Relaxed structures: Pm-3m TiRu(111) on Fm-3m Cu(111)

1 cell of TiRu(111) on 3 of Cu(111), with [1-10] along [1-21]; the film is strained by +0.9% and +0.9% in the plane and −0.7% along its normal. The learned potential PET-MAD placed the film on the substrate, for up to three pairs of terminations. DFT then relaxed up to 6 Å on each side of the interface, with the rest of the substrate held and the rest of the film rigid, and the same atoms of each slab alone.

The interface (18 Cu, 7 Ru and 7 Ti atoms), relaxed in r2SCAN+rVV10:
32
Lattice="0 4.3716 0 -3.7859 -2.1858 0 0 0 38.4" pbc="T T F"
Cu -3.785 0.724 7.63
Cu -1.261 0.724 7.63
Cu -2.523 2.909 7.63
Cu -2.524 1.452 9.658
Cu 0 1.452 9.658
Cu -1.262 3.638 9.658
Cu -2.519 0.002 11.691
Cu -3.781 2.188 11.691
Cu -1.257 2.188 11.691
Cu -2.523 -1.454 13.726
Cu -3.784 0.732 13.743
Cu -1.259 0.735 13.739
Cu -3.785 -0.724 15.779
Cu -1.28 -0.722 15.775
Cu -2.524 1.471 15.78
Cu -0.047 -0.026 17.813
Cu -1.21 2.169 17.84
Cu -2.522 0.06 17.855
Ru -2.569 2.874 19.834
Ti -0.047 2.889 20.39
Ru -1.311 0.694 21.416
Ti -2.572 2.882 22.221
Ru -0.046 2.882 23.118
Ti -1.308 0.699 23.942
Ru -2.568 2.886 24.849
Ti -0.044 2.886 25.727
Ru -1.304 0.7 26.606
Ti -2.568 2.887 27.507
Ru -0.043 2.886 28.358
Ti -1.305 0.703 29.302
Ru -2.568 2.885 29.982
Ti -0.044 2.889 30.826

The strained slab of Pm-3m TiRu(111) alone (7 Ru and 7 Ti atoms), relaxed in r2SCAN+rVV10:
14
Lattice="0 4.3716 0 -3.7859 -2.1858 0 0 0 24" pbc="T T F"
Ru -2.582 2.853 6.503
Ti -0.048 2.872 7.173
Ru -1.315 0.676 8.03
Ti -2.574 2.867 8.844
Ru -0.048 2.871 9.759
Ti -1.31 0.686 10.623
Ru -2.569 2.877 11.508
Ti -0.045 2.877 12.386
Ru -1.305 0.691 13.264
Ti -2.569 2.878 14.165
Ru -0.044 2.877 15.017
Ti -1.306 0.693 15.961
Ru -2.568 2.876 16.641
Ti -0.044 2.88 17.484

The interface (18 Cu, 7 Ru and 7 Ti atoms), relaxed in r2SCAN+rVV10:
32
Lattice="0 4.3716 0 -3.7859 -2.1858 0 0 0 38.4" pbc="T T F"
Cu -3.785 0.724 7.664
Cu -1.261 0.724 7.664
Cu -2.523 2.909 7.664
Cu -2.524 1.452 9.692
Cu 0 1.452 9.692
Cu -1.262 3.638 9.692
Cu -2.519 0.002 11.724
Cu -3.781 2.188 11.724
Cu -1.257 2.188 11.724
Cu -2.524 -1.458 13.779
Cu -3.778 0.729 13.779
Cu -1.245 0.734 13.764
Cu -1.293 -0.724 15.793
Cu -2.487 1.437 15.806
Cu -3.77 -0.683 15.865
Cu -3.782 2.119 17.696
Cu -1.31 2.251 17.912
Cu -2.501 0.04 18.163
Ti -0.349 0.933 19.836
Ru -1.585 3.121 20.552
Ti -2.855 0.948 21.364
Ru -0.328 0.945 22.294
Ti -1.585 3.132 23.163
Ru -2.848 0.95 24.03
Ti -0.323 0.952 24.898
Ru -1.585 3.138 25.777
Ti -2.849 0.952 26.679
Ru -0.322 0.952 27.527
Ti -1.587 3.136 28.461
Ru -2.846 0.953 29.231
Ti -0.324 0.949 30.154
Ru -1.583 3.14 30.775

The strained slab of Pm-3m TiRu(111) alone (7 Ru and 7 Ti atoms), relaxed in r2SCAN+rVV10:
14
Lattice="0 4.3716 0 -3.7859 -2.1858 0 0 0 24" pbc="T T F"
Ti -0.317 0.947 6.514
Ru -1.574 3.142 7.34
Ti -2.836 0.956 8.047
Ru -0.313 0.955 8.979
Ti -1.573 3.144 9.863
Ru -2.836 0.956 10.743
Ti -0.31 0.961 11.607
Ru -1.572 3.146 12.485
Ti -2.836 0.961 13.388
Ru -0.309 0.961 14.236
Ti -1.574 3.145 15.17
Ru -2.833 0.962 15.939
Ti -0.311 0.958 16.863
Ru -1.57 3.149 17.483
